Relaxed structures from a DFT study of these cases:
- an O vacancy with added N near the interface of amorphous Al2O3 on bixbyite In2O3(001)
- an O vacancy near the interface of amorphous Al2O3 on bixbyite In2O3(001)

They can include metastable forms and reference structures, such as a clean host or a free molecule. Learned potentials proposed many of the starting structures, and made any amorphous part.

A periodic cell (Al44In48NO137, charge +1), relaxed in r2SCAN:
230
Lattice="10.1571 0 0 0 10.1571 0 0 0 26.5713" pbc="T T T"
O 6.484 4.034 0.124
O 1.953 4.516 0.254
O 3.876 9.488 0.332
In 2.681 7.782 0.941
In 7.868 2.697 1.115
In 0.082 4.963 1.082
In 7.598 7.767 1.135
In 0.211 9.846 1.056
In 5.286 0.581 1.241
In 2.701 2.794 1.224
In 5.35 5.44 1.262
O 9.31 1.248 2.096
O 1.199 6.447 2.129
O 6.304 9.106 2.134
O 4.195 4.041 2.226
O 4.003 6.802 2.332
O 1.716 9.178 2.402
O 3.656 1.346 2.54
O 8.732 4.139 2.483
O 6.792 6.35 2.527
O 9.07 8.669 2.461
O 6.498 1.748 2.623
O 1.364 3.641 2.673
In 7.821 0.128 3.319
In 2.651 5.252 3.306
In 0.473 7.768 3.637
In 9.97 2.68 3.677
In 5.513 7.768 3.665
In 4.909 2.683 3.758
In 2.655 0.161 3.982
In 7.784 5.23 4.058
O 1.34 1.707 4.831
O 6.433 3.681 4.836
O 9.099 6.819 4.803
O 3.997 8.733 4.755
O 8.733 1.273 4.875
O 3.646 4.143 4.905
O 1.72 6.359 4.873
O 6.786 9.199 4.858
O 6.313 6.443 5.241
O 1.238 9.115 5.204
O 4.094 1.341 5.28
O 9.195 4.034 5.262
In 0.143 0.498 6.219
In 2.675 2.708 6.219
In 7.768 2.696 6.229
In 5.21 4.901 6.234
In 0.148 5.59 6.209
In 2.661 7.782 6.199
In 7.747 7.785 6.207
In 5.223 9.971 6.202
O 6.332 1.36 7.205
O 1.247 4.047 7.205
O 4.086 6.443 7.182
O 9.173 9.127 7.19
O 3.632 9.207 7.54
O 1.702 1.285 7.582
O 6.787 4.119 7.575
O 8.722 6.359 7.56
O 1.326 6.825 7.64
O 6.406 8.756 7.631
O 9.096 1.733 7.659
O 4.015 3.666 7.676
In 7.743 0.169 8.417
In 2.663 5.243 8.406
In 4.85 7.794 8.728
In 9.939 7.784 8.748
In 0.481 2.702 8.763
In 5.565 2.695 8.774
In 2.676 0.166 9.091
In 7.764 5.238 9.091
O 6.4 6.821 9.829
O 4.02 1.717 9.904
O 9.1 3.654 9.923
O 3.602 6.388 9.933
O 1.314 8.762 9.887
O 6.78 1.266 10.002
O 1.7 4.131 9.976
O 8.716 9.214 9.954
O 6.371 4.045 10.333
O 9.17 6.437 10.341
O 4.093 9.142 10.325
O 1.243 1.358 10.353
In 5.203 5.596 11.212
In 5.182 0.513 11.348
In 2.684 2.673 11.298
In 7.756 2.701 11.324
In 0.128 4.884 11.289
In 2.655 7.827 11.281
In 7.716 7.803 11.26
In 0.126 9.986 11.308
O 4.122 4.03 12.144
O 1.185 6.44 12.333
O 6.295 9.116 12.311
O 9.178 1.372 12.355
O 6.765 6.358 12.569
O 3.999 6.841 12.616
O 1.368 3.654 12.725
O 9.068 8.782 12.685
O 1.675 9.184 12.689
O 3.628 1.288 12.769
O 6.421 1.769 12.764
O 8.784 4.114 12.75
In 2.701 5.293 13.348
In 7.7 0.134 13.47
In 10.086 2.659 13.847
In 4.857 2.784 13.824
In 0.385 7.735 13.827
In 5.499 7.666 13.849
In 7.791 5.34 14.117
In 2.643 0.036 14.295
O 3.777 4.307 14.789
O 8.764 7.061 14.847
O 4.175 8.838 14.936
O 6.645 3.535 15.05
O 1.062 1.392 15.085
O 6.749 9.191 15.118
O 8.688 1.103 15.173
O 2.045 6.298 15.196
O 6.116 6.14 15.255
O 1.093 8.874 15.466
O 4.904 1.523 15.562
O 9.183 3.806 15.569
Al 7.892 2.537 15.841
Al 7.898 8.136 16.009
Al 5.107 9.937 15.964
Al 0.02 0.142 16.102
N 3.504 1.072 16.067
Al 6.014 4.723 16.278
Al 3.006 4.955 16.259
O 1.548 3.879 16.382
Al 1.623 7.294 16.645
Al 1.986 2.108 16.682
Al 10.147 4.696 16.822
O 9.113 9.069 16.936
O 4.581 4.148 17.101
O 0.058 6.457 17.152
O 7.457 4.812 17.413
O 7.054 7.558 17.422
O 0.723 1.049 17.512
O 7.362 2.115 17.456
O 2.806 6.14 17.607
O 5.678 9.858 17.603
O 1.435 8.47 18.023
O 2.475 2.798 18.43
O 9.757 3.906 18.416
Al 9.845 8.102 18.366
Al 4.189 3.24 18.546
Al 7.563 6.239 18.463
Al 6.571 0.888 18.637
Al 8.001 3.346 18.625
Al 5.911 8.327 18.674
O 4.17 7.986 18.957
Al 0.81 0.682 19.26
O 5.063 1.865 19.338
Al 2.622 8.701 19.318
Al 1.132 3.561 19.385
Al 3.33 6.211 19.374
O 6.271 6.7 19.532
O 8.916 6.918 19.462
O 4.284 4.604 19.647
O 9.771 9.521 19.609
O 6.887 9.55 19.647
O 2.513 0.256 19.726
O 7.801 1.769 19.846
O 6.895 4.086 19.755
O 0.372 2.146 20.181
O 1.897 4.886 20.246
O 2.116 7.327 20.287
Al 3.975 1.022 20.749
Al 5.923 5.403 20.686
Al 8.321 9.727 20.698
Al 6.47 2.663 20.897
O 4.288 6.284 21.238
Al 8.583 6.739 21.273
Al 3.684 4.254 21.412
Al 9.257 2.287 21.514
O 3.112 2.481 21.48
Al 1.675 6.178 21.644
O 5.589 1.253 21.685
O 5.429 3.972 21.809
O 7.307 5.694 21.822
O 7.935 8.334 21.809
O 3.773 9.518 21.769
O 9.133 0.555 21.982
O 10.07 6.104 22.006
O 7.759 2.969 22.087
Al 3.996 7.742 22.213
O 0.147 3.397 22.459
O 2.49 4.683 22.681
Al 1.822 2.861 22.791
O 1.48 0.981 22.908
O 2.398 7.377 22.856
Al 6.96 4.233 23.119
Al 2.935 0.024 23.18
Al 10.148 0.1 23.384
Al 5.751 1.196 23.445
Al 9.977 4.944 23.412
Al 6.958 8.276 23.355
O 5.235 7.733 23.495
O 0.107 8.598 23.941
O 6.912 10.019 23.959
O 4.117 0.955 24.086
O 6.188 2.729 24.16
O 8.457 4.658 24.191
O 6.139 5.378 24.205
O 7.964 7.365 24.448
Al 1.764 7.729 24.538
O 1.63 3.172 24.571
O 0.862 5.896 24.559
O 2.51 9.376 24.636
O 9.482 1.08 24.757
Al 4.842 6.361 24.9
Al 2.327 4.884 25.145
O 4.105 4.59 25.289
Al 7.509 5.786 25.286
Al 7.925 0.362 25.366
O 3.145 6.827 25.444
Al 9.461 7.781 25.392
Al 0.463 2.267 25.566
Al 5.278 3.284 25.563
Al 3.241 0.493 25.733
O 6.028 6.746 26.301
O 0.891 8.094 26.309
O 8.619 9.161 26.299
O 4.226 2.02 26.418
O 1.595 1.186 26.509
O 6.944 1.176 26.515
O 9.588 3.229 26.564
O 8.805 6.348 26.556

A periodic cell (Al44In48NO137, charge +2, net moment 1 μB), relaxed in r2SCAN:
230
Lattice="10.1571 0 0 0 10.1571 0 0 0 26.5713" pbc="T T T"
O 6.534 4.074 0.096
O 1.982 4.546 0.273
O 3.895 9.487 0.328
In 2.691 7.789 0.95
In 7.891 2.717 1.11
In 0.099 4.982 1.074
In 7.616 7.772 1.142
In 0.226 9.851 1.062
In 5.303 0.584 1.238
In 2.72 2.806 1.227
In 5.356 5.446 1.243
O 9.323 1.258 2.078
O 1.214 6.457 2.126
O 6.319 9.111 2.125
O 4.223 4.041 2.216
O 4.018 6.802 2.323
O 1.732 9.18 2.4
O 3.675 1.347 2.531
O 8.757 4.149 2.471
O 6.804 6.348 2.513
O 9.087 8.676 2.46
O 6.519 1.755 2.61
O 1.385 3.645 2.673
In 7.835 0.133 3.306
In 2.671 5.254 3.292
In 0.489 7.769 3.633
In 5.529 7.763 3.649
In 4.928 2.68 3.744
In 9.99 2.679 3.661
In 2.678 0.156 3.969
In 7.798 5.226 4.039
O 4.015 8.724 4.742
O 1.357 1.697 4.812
O 6.453 3.676 4.815
O 9.118 6.807 4.784
O 6.803 9.194 4.841
O 8.755 1.267 4.856
O 3.663 4.139 4.89
O 1.74 6.351 4.863
O 9.213 4.025 5.245
O 6.327 6.437 5.222
O 1.263 9.106 5.196
O 4.113 1.333 5.264
In 0.164 0.488 6.192
In 2.692 2.696 6.189
In 7.788 2.687 6.2
In 5.229 4.892 6.207
In 0.169 5.576 6.183
In 2.682 7.77 6.183
In 7.764 7.773 6.174
In 5.24 9.957 6.177
O 6.35 1.346 7.171
O 1.266 4.031 7.183
O 4.109 6.428 7.174
O 9.194 9.111 7.157
O 6.8 4.105 7.543
O 8.738 6.348 7.531
O 3.661 9.189 7.525
O 1.727 1.269 7.563
O 9.117 1.714 7.631
O 1.35 6.8 7.623
O 6.43 8.736 7.611
O 4.027 3.648 7.65
In 7.766 0.15 8.365
In 2.685 5.22 8.372
In 0.507 2.685 8.723
In 5.572 2.675 8.724
In 4.882 7.773 8.702
In 9.954 7.77 8.701
In 7.778 5.226 9.047
In 2.701 0.146 9.063
O 6.416 6.796 9.827
O 1.333 8.737 9.836
O 6.802 1.241 9.946
O 4.037 1.704 9.897
O 9.124 3.648 9.852
O 3.639 6.335 9.922
O 8.725 9.201 9.924
O 1.729 4.118 9.965
O 1.268 1.344 10.333
O 6.366 4.027 10.28
O 9.202 6.43 10.306
O 4.114 9.106 10.304
In 7.776 2.691 11.229
In 0.151 4.879 11.24
In 5.228 5.55 11.206
In 2.669 7.748 11.204
In 7.741 7.769 11.224
In 0.139 9.97 11.239
In 5.224 0.49 11.283
In 2.694 2.661 11.284
O 4.136 4.003 12.181
O 6.304 9.093 12.296
O 9.222 1.368 12.351
O 1.202 6.398 12.379
O 8.729 4.14 12.59
O 6.796 6.328 12.573
O 3.993 6.806 12.634
O 9.092 8.761 12.625
O 1.717 9.112 12.561
O 6.471 1.78 12.672
O 1.362 3.616 12.722
O 3.686 1.246 12.756
In 7.749 0.119 13.372
In 2.699 5.247 13.382
In 4.898 2.731 13.813
In 9.922 2.808 13.804
In 5.534 7.603 13.799
In 0.407 7.774 13.807
In 7.862 5.307 14.117
In 2.738 10.029 14.099
O 3.71 4.188 14.83
O 8.895 7.006 14.85
O 4.27 8.926 14.943
O 6.939 9.016 15.027
O 6.664 3.594 15.052
O 8.694 1.167 15.183
O 1.066 1.728 15.236
O 0.976 9.268 15.197
O 5.702 1.273 15.277
O 9.289 4.149 15.325
O 6.133 6.159 15.276
O 2.195 6.406 15.323
N 2.447 1.519 15.518
Al 7.221 2.051 15.748
Al 5.506 9.796 15.811
Al 8.027 8.019 16.003
Al 10.057 0.205 16.138
Al 6.08 4.748 16.301
Al 3.068 4.952 16.308
O 1.494 4.079 16.521
Al 10.019 4.797 16.785
Al 1.705 7.114 16.882
O 9.132 9.059 16.947
Al 1.642 2.389 16.982
O 4.641 4.111 17.13
O 0.045 6.511 17.248
O 7.544 4.832 17.416
O 7.096 7.556 17.405
O 7.256 2.057 17.502
O 5.63 9.817 17.531
O 0.545 1.12 17.599
O 2.886 6.065 17.746
O 1.457 8.496 17.988
O 9.746 3.882 18.381
Al 9.841 8.149 18.405
O 2.428 2.856 18.526
Al 7.984 3.339 18.528
Al 7.602 6.265 18.473
Al 4.187 3.257 18.607
Al 5.873 8.275 18.634
Al 6.462 0.823 18.681
O 4.143 8.028 18.994
O 4.949 1.784 19.315
Al 0.72 0.726 19.356
O 6.191 6.594 19.417
Al 2.591 8.74 19.353
Al 1.066 3.652 19.489
Al 3.408 6.264 19.49
O 8.901 6.959 19.494
O 6.788 9.457 19.63
O 9.72 9.546 19.632
O 2.43 0.293 19.746
O 6.867 3.954 19.718
O 4.274 4.588 19.719
O 7.707 1.551 19.916
O 0.31 2.217 20.246
O 1.873 4.916 20.349
O 2.091 7.354 20.3
Al 5.942 5.352 20.657
Al 8.213 9.864 20.684
Al 3.948 1.031 20.782
Al 6.522 2.613 20.938
O 4.309 6.326 21.235
Al 8.584 6.817 21.31
O 3.117 2.496 21.522
Al 3.713 4.249 21.487
O 5.578 1.257 21.707
Al 9.332 2.314 21.678
O 7.327 5.701 21.747
Al 1.667 6.218 21.69
O 5.469 3.971 21.824
O 7.894 8.405 21.809
O 3.742 9.542 21.762
O 9.15 0.574 22.018
O 10.063 6.152 22.043
O 7.801 2.995 22.093
Al 4.011 7.775 22.234
O 0.201 3.449 22.561
O 2.558 4.701 22.766
O 1.477 1.002 22.919
Al 1.873 2.885 22.873
O 2.413 7.403 22.871
Al 6.956 4.257 23.122
Al 2.925 0.036 23.197
Al 0.005 0.091 23.409
Al 6.958 8.323 23.374
Al 5.744 1.211 23.475
Al 9.964 5.002 23.456
O 5.236 7.789 23.511
O 0.116 8.59 23.946
O 6.92 10.056 23.977
O 4.112 0.966 24.093
O 6.186 2.758 24.152
O 8.438 4.683 24.192
O 6.133 5.433 24.163
O 7.969 7.383 24.438
O 1.714 3.15 24.638
O 0.882 5.9 24.579
Al 1.768 7.741 24.564
O 2.5 9.394 24.651
O 9.507 1.09 24.771
Al 4.852 6.391 24.91
Al 2.37 4.898 25.163
Al 7.49 5.805 25.295
Al 7.942 0.386 25.381
O 4.152 4.618 25.353
O 3.155 6.839 25.44
Al 9.459 7.794 25.402
Al 0.494 2.268 25.59
Al 5.305 3.287 25.588
Al 3.247 0.502 25.751
O 6.043 6.767 26.294
O 0.897 8.099 26.314
O 8.624 9.177 26.303
O 4.245 2.025 26.422
O 1.611 1.183 26.536
O 6.947 1.217 26.502
O 8.811 6.364 26.548
O 9.61 3.252 26.551

A periodic cell (Al44In48NO137, charge -1), relaxed in r2SCAN:
230
Lattice="10.1571 0 0 0 10.1571 0 0 0 26.5713" pbc="T T T"
O 6.531 3.99 0.149
O 1.942 4.512 0.188
O 3.861 9.412 0.338
In 2.641 7.713 0.924
In 0.085 4.929 1.035
In 7.585 7.71 1.142
In 0.198 9.79 1.076
In 7.868 2.656 1.151
In 2.7 2.795 1.189
In 5.298 5.389 1.197
In 5.257 0.529 1.263
O 9.3 1.205 2.106
O 1.175 6.405 2.13
O 6.296 9.063 2.132
O 4.184 4.002 2.227
O 3.981 6.757 2.304
O 1.707 9.125 2.411
O 3.634 1.319 2.535
O 8.745 4.12 2.482
O 6.753 6.294 2.505
O 9.056 8.621 2.466
O 6.481 1.702 2.637
O 1.36 3.611 2.644
In 7.813 0.092 3.336
In 2.637 5.22 3.311
In 9.971 2.664 3.681
In 0.471 7.733 3.655
In 5.496 7.725 3.658
In 4.894 2.657 3.765
In 2.643 0.137 3.986
In 7.776 5.208 4.05
O 3.987 8.703 4.744
O 1.337 1.697 4.832
O 6.426 3.664 4.822
O 9.088 6.795 4.804
O 8.731 1.258 4.868
O 3.638 4.124 4.903
O 1.717 6.34 4.88
O 6.772 9.166 4.852
O 6.306 6.423 5.229
O 1.234 9.101 5.207
O 4.075 1.317 5.276
O 9.198 4.022 5.257
In 0.141 0.49 6.234
In 2.668 2.697 6.239
In 7.766 2.69 6.234
In 5.207 4.892 6.243
In 0.14 5.577 6.238
In 2.66 7.77 6.224
In 7.741 7.767 6.22
In 5.213 9.951 6.211
O 6.326 1.354 7.167
O 1.252 4.044 7.219
O 4.09 6.438 7.199
O 9.17 9.113 7.177
O 3.625 9.203 7.54
O 1.697 1.278 7.588
O 9.104 1.729 7.645
O 6.795 4.127 7.557
O 8.72 6.357 7.562
O 6.397 8.743 7.624
O 4.013 3.667 7.662
O 1.323 6.817 7.652
In 7.741 0.164 8.416
In 2.674 5.244 8.451
In 0.476 2.703 8.793
In 5.564 2.704 8.773
In 4.856 7.792 8.773
In 9.943 7.791 8.784
In 2.668 0.175 9.119
In 7.756 5.256 9.116
O 6.786 1.3 9.93
O 3.995 1.756 9.894
O 9.097 3.675 9.895
O 6.413 6.834 9.855
O 1.324 8.77 9.902
O 8.721 9.221 9.94
O 1.7 4.132 9.995
O 3.629 6.382 9.974
O 6.337 4.076 10.298
O 9.194 6.442 10.342
O 4.088 9.166 10.307
O 1.236 1.377 10.373
In 5.181 0.57 11.332
In 7.741 2.736 11.315
In 0.149 4.897 11.332
In 5.24 5.592 11.322
In 2.688 7.845 11.319
In 7.726 7.813 11.31
In 0.111 10.013 11.343
In 2.689 2.704 11.365
O 6.28 9.161 12.22
O 4.103 4.047 12.253
O 1.261 6.445 12.344
O 9.136 1.387 12.382
O 6.34 1.881 12.624
O 6.821 6.351 12.607
O 3.609 1.282 12.749
O 8.773 4.129 12.664
O 4.045 6.903 12.681
O 9.104 8.778 12.66
O 1.702 9.215 12.692
O 1.378 3.68 12.805
In 2.769 5.306 13.43
In 7.603 0.2 13.472
In 0.433 7.769 13.808
In 9.991 2.726 13.925
In 5.544 7.745 13.927
In 4.761 2.61 14.09
In 7.901 5.304 14.18
In 2.622 0.116 14.313
O 7.076 8.875 14.812
O 4.103 4.572 14.908
O 9.027 6.923 14.917
O 4.229 9.018 15.03
O 6.092 1.095 15.076
O 1.047 1.434 15.062
O 6.679 3.556 15.085
O 8.748 1.139 15.219
O 2.104 6.328 15.249
O 6.271 6.236 15.289
O 9.325 4.113 15.413
O 1.153 8.925 15.466
Al 7.354 2.053 15.789
N 3.559 1.506 15.878
Al 8.03 8.016 15.924
Al 4.874 0.219 15.984
Al 0.008 0.197 16.084
Al 5.891 4.759 16.129
Al 3.106 5.041 16.331
O 1.664 3.962 16.406
Al 1.987 2.156 16.625
Al 0.09 4.813 16.738
Al 1.713 7.403 16.651
O 9.148 9.055 16.897
O 4.63 4.163 17.216
O 7.418 4.904 17.346
O 0.198 6.536 17.266
O 7.045 7.676 17.36
O 0.711 1.103 17.5
O 5.631 10.032 17.521
O 7.359 2.108 17.56
O 3.047 6.311 17.606
O 1.438 8.584 18.02
Al 9.838 8.123 18.328
Al 8.003 3.562 18.381
O 9.788 3.995 18.357
Al 7.418 6.32 18.363
Al 5.865 8.482 18.448
O 2.426 2.826 18.5
Al 4.142 3.232 18.597
Al 6.545 0.895 18.702
O 4.202 8.25 18.971
Al 0.756 0.71 19.236
O 5.912 6.489 19.23
Al 3.84 6.431 19.298
Al 2.585 8.755 19.317
O 5.019 1.845 19.403
Al 1.09 3.584 19.439
O 8.743 6.96 19.413
O 6.829 9.445 19.561
O 9.73 9.527 19.606
O 6.917 3.929 19.71
O 4.194 4.578 19.735
O 2.442 0.285 19.784
O 7.711 1.457 20.056
O 2.215 7.251 20.136
O 0.273 2.167 20.175
O 1.797 4.705 20.62
Al 5.896 5.276 20.607
Al 8.223 9.863 20.648
Al 3.936 1.005 20.774
Al 6.486 2.566 20.912
O 4.391 6.349 21.214
Al 8.494 6.817 21.218
Al 1.559 6.294 21.448
O 3.089 2.419 21.54
Al 3.614 4.21 21.491
Al 9.286 2.274 21.591
O 5.547 1.205 21.742
O 7.251 5.715 21.694
O 5.434 3.922 21.792
O 7.848 8.399 21.786
O 3.73 9.481 21.781
O 9.995 6.168 21.939
O 9.148 0.54 22.032
O 7.772 2.978 22.092
Al 3.993 7.721 22.222
O 0.194 3.382 22.555
O 2.35 7.295 22.757
Al 1.873 2.799 22.907
O 1.466 0.93 22.953
Al 6.9 4.22 23.081
O 2.776 4.47 23.06
Al 2.92 10.142 23.194
Al 6.919 8.299 23.344
Al 10.137 0.05 23.401
Al 9.935 4.97 23.35
Al 5.71 1.174 23.485
O 5.201 7.752 23.532
O 0.098 8.539 23.934
O 6.88 10.014 23.996
O 4.088 0.901 24.13
O 8.412 4.686 24.125
O 6.154 2.716 24.172
O 6.097 5.383 24.155
O 7.937 7.373 24.42
O 0.861 5.834 24.49
Al 1.738 7.631 24.48
O 2.503 9.281 24.621
O 1.674 3.004 24.682
O 9.468 1.008 24.794
Al 4.838 6.355 24.907
Al 2.4 4.772 25.021
Al 7.483 5.791 25.239
Al 7.901 0.325 25.394
O 3.131 6.765 25.354
Al 9.438 7.757 25.387
O 4.193 4.585 25.538
Al 0.446 2.176 25.61
Al 5.312 3.215 25.634
Al 3.208 0.412 25.747
O 6.042 6.73 26.283
O 0.871 8.029 26.301
O 8.598 9.119 26.315
O 4.219 1.951 26.44
O 6.916 1.153 26.529
O 8.79 6.316 26.516
O 1.571 1.083 26.554
O 9.57 3.172 26.568

A periodic cell (Al44In48NO137, charge +2, net moment 1 μB), relaxed in r2SCAN:
230
Lattice="10.1571 0 0 0 10.1571 0 0 0 26.5713" pbc="T T T"
O 6.61 4.065 0.092
O 1.98 4.547 0.213
O 3.886 9.433 0.313
In 2.667 7.743 0.931
In 0.11 4.956 1.035
In 7.894 2.693 1.138
In 7.606 7.73 1.144
In 0.219 9.812 1.076
In 5.282 0.543 1.244
In 2.727 2.809 1.185
In 5.314 5.406 1.179
O 9.317 1.227 2.089
O 1.203 6.428 2.118
O 6.316 9.083 2.124
O 4.224 4.008 2.214
O 4.003 6.769 2.296
O 1.729 9.139 2.401
O 3.662 1.325 2.518
O 8.775 4.135 2.474
O 6.772 6.303 2.494
O 9.079 8.641 2.459
O 6.511 1.723 2.612
O 1.391 3.62 2.643
In 7.83 0.107 3.309
In 2.667 5.228 3.281
In 0.489 7.739 3.632
In 5.516 7.726 3.631
In 4.922 2.657 3.738
In 9.998 2.666 3.655
In 2.673 0.136 3.958
In 7.792 5.206 4.024
O 4.014 8.7 4.731
O 1.357 1.684 4.808
O 6.45 3.655 4.811
O 9.113 6.787 4.781
O 6.798 9.169 4.836
O 8.755 1.249 4.856
O 3.66 4.122 4.887
O 1.74 6.329 4.858
O 9.213 4.008 5.243
O 6.325 6.419 5.215
O 1.262 9.089 5.193
O 4.108 1.312 5.259
In 0.164 0.475 6.188
In 2.693 2.681 6.186
In 7.789 2.672 6.194
In 5.229 4.875 6.199
In 0.167 5.559 6.179
In 2.683 7.754 6.175
In 7.762 7.757 6.168
In 5.242 9.94 6.167
O 6.348 1.332 7.168
O 1.269 4.021 7.185
O 4.112 6.415 7.171
O 9.192 9.1 7.154
O 6.804 4.095 7.542
O 8.741 6.34 7.53
O 3.662 9.177 7.52
O 1.727 1.259 7.562
O 9.119 1.706 7.632
O 4.028 3.636 7.649
O 1.352 6.789 7.62
O 6.433 8.724 7.608
In 7.766 0.141 8.361
In 2.689 5.212 8.37
In 0.508 2.678 8.721
In 5.579 2.669 8.72
In 4.884 7.765 8.697
In 9.96 7.765 8.696
In 7.78 5.222 9.044
In 2.709 0.142 9.057
O 6.422 6.796 9.83
O 1.34 8.734 9.834
O 6.81 1.241 9.944
O 4.042 1.704 9.9
O 9.132 3.649 9.855
O 3.644 6.333 9.923
O 8.733 9.201 9.924
O 1.731 4.118 9.967
O 1.276 1.343 10.332
O 6.371 4.027 10.282
O 9.207 6.429 10.305
O 4.122 9.108 10.301
In 7.787 2.695 11.227
In 0.158 4.884 11.242
In 5.237 5.555 11.206
In 2.678 7.753 11.203
In 7.751 7.77 11.224
In 0.149 9.969 11.237
In 5.231 0.493 11.28
In 2.697 2.666 11.282
O 4.138 4.014 12.182
O 6.314 9.101 12.293
O 9.24 1.377 12.353
O 1.207 6.405 12.382
O 8.741 4.148 12.604
O 6.807 6.335 12.584
O 4.002 6.811 12.635
O 9.104 8.761 12.628
O 1.736 9.121 12.562
O 6.48 1.789 12.665
O 1.373 3.622 12.732
O 3.691 1.268 12.763
In 7.765 0.131 13.357
In 2.702 5.257 13.383
In 4.912 2.756 13.8
In 9.931 2.821 13.817
In 5.537 7.615 13.796
In 0.43 7.79 13.817
In 7.885 5.326 14.131
In 2.728 10.074 14.106
O 3.745 4.237 14.839
O 8.92 7.021 14.873
O 4.273 8.96 14.928
O 6.679 3.626 15.041
O 6.946 9.039 15.009
O 8.705 1.199 15.178
O 0.958 9.338 15.168
O 5.717 1.314 15.258
O 1.081 1.792 15.286
O 6.147 6.186 15.293
O 2.175 6.439 15.321
O 9.317 4.168 15.355
N 2.457 1.557 15.568
Al 7.237 2.085 15.739
Al 5.516 9.837 15.772
Al 8.028 8.046 15.99
Al 10.057 0.247 16.147
Al 6.082 4.758 16.299
Al 3.098 4.988 16.315
O 1.523 4.135 16.572
Al 10.03 4.824 16.828
Al 1.732 7.137 16.895
O 9.125 9.088 16.938
Al 1.631 2.438 17.033
O 4.65 4.122 17.155
O 0.08 6.535 17.302
O 7.56 4.846 17.409
O 7.1 7.589 17.399
O 7.271 2.096 17.491
O 5.667 9.876 17.488
O 0.52 1.163 17.625
O 3.005 6.156 17.72
O 1.443 8.562 17.929
O 9.766 3.923 18.444
Al 9.82 8.163 18.382
Al 7.527 6.266 18.464
O 2.406 2.905 18.589
Al 4.172 3.294 18.643
Al 7.999 3.351 18.554
Al 5.894 8.36 18.57
Al 6.465 0.873 18.662
O 4.172 8.193 18.961
O 4.938 1.804 19.312
O 6.018 6.556 19.298
Al 2.575 8.795 19.279
Al 0.691 0.748 19.377
Al 3.706 6.425 19.415
O 8.81 6.991 19.481
Al 1.073 3.661 19.607
O 6.797 9.492 19.603
O 9.714 9.543 19.643
O 2.402 0.314 19.747
O 6.836 3.982 19.698
O 4.206 4.628 19.758
O 7.696 1.59 19.891
O 2.122 7.317 20.12
O 0.282 2.219 20.291
O 1.835 4.809 20.679
Al 5.898 5.347 20.656
Al 8.194 9.901 20.685
Al 3.946 1.035 20.782
Al 6.521 2.632 20.935
O 4.363 6.413 21.216
Al 8.508 6.865 21.295
O 3.098 2.463 21.521
Al 1.538 6.393 21.506
Al 3.648 4.241 21.556
O 5.591 1.255 21.702
O 7.271 5.744 21.71
Al 9.368 2.336 21.756
O 5.454 3.967 21.808
O 7.843 8.446 21.807
O 3.731 9.535 21.753
O 9.122 0.589 22.035
O 9.998 6.207 21.994
O 7.82 3.038 22.07
Al 4.012 7.785 22.261
O 0.265 3.457 22.627
O 2.365 7.364 22.768
O 1.45 0.968 22.916
Al 1.938 2.831 22.977
Al 6.925 4.254 23.117
O 2.849 4.477 23.118
Al 2.906 0.024 23.183
Al 10.138 0.065 23.414
Al 9.954 5.025 23.423
Al 6.933 8.334 23.389
Al 5.719 1.208 23.475
O 5.219 7.803 23.542
O 0.104 8.56 23.926
O 6.894 10.059 23.992
O 4.081 0.959 24.081
O 6.173 2.755 24.145
O 8.423 4.699 24.151
O 6.109 5.429 24.151
O 7.957 7.379 24.423
O 0.909 5.867 24.512
Al 1.752 7.673 24.521
O 2.51 9.329 24.611
O 1.733 3.009 24.731
O 9.483 1.053 24.777
Al 4.865 6.392 24.931
Al 2.451 4.813 25.067
Al 7.484 5.788 25.29
O 3.158 6.793 25.35
Al 7.918 0.37 25.398
Al 9.444 7.785 25.398
Al 0.473 2.196 25.631
Al 5.359 3.239 25.639
O 4.244 4.623 25.588
Al 3.226 0.45 25.745
O 6.067 6.772 26.289
O 0.895 8.056 26.285
O 8.612 9.16 26.309
O 4.247 1.974 26.419
O 6.918 1.22 26.5
O 8.816 6.346 26.524
O 1.59 1.095 26.564
O 9.599 3.208 26.562
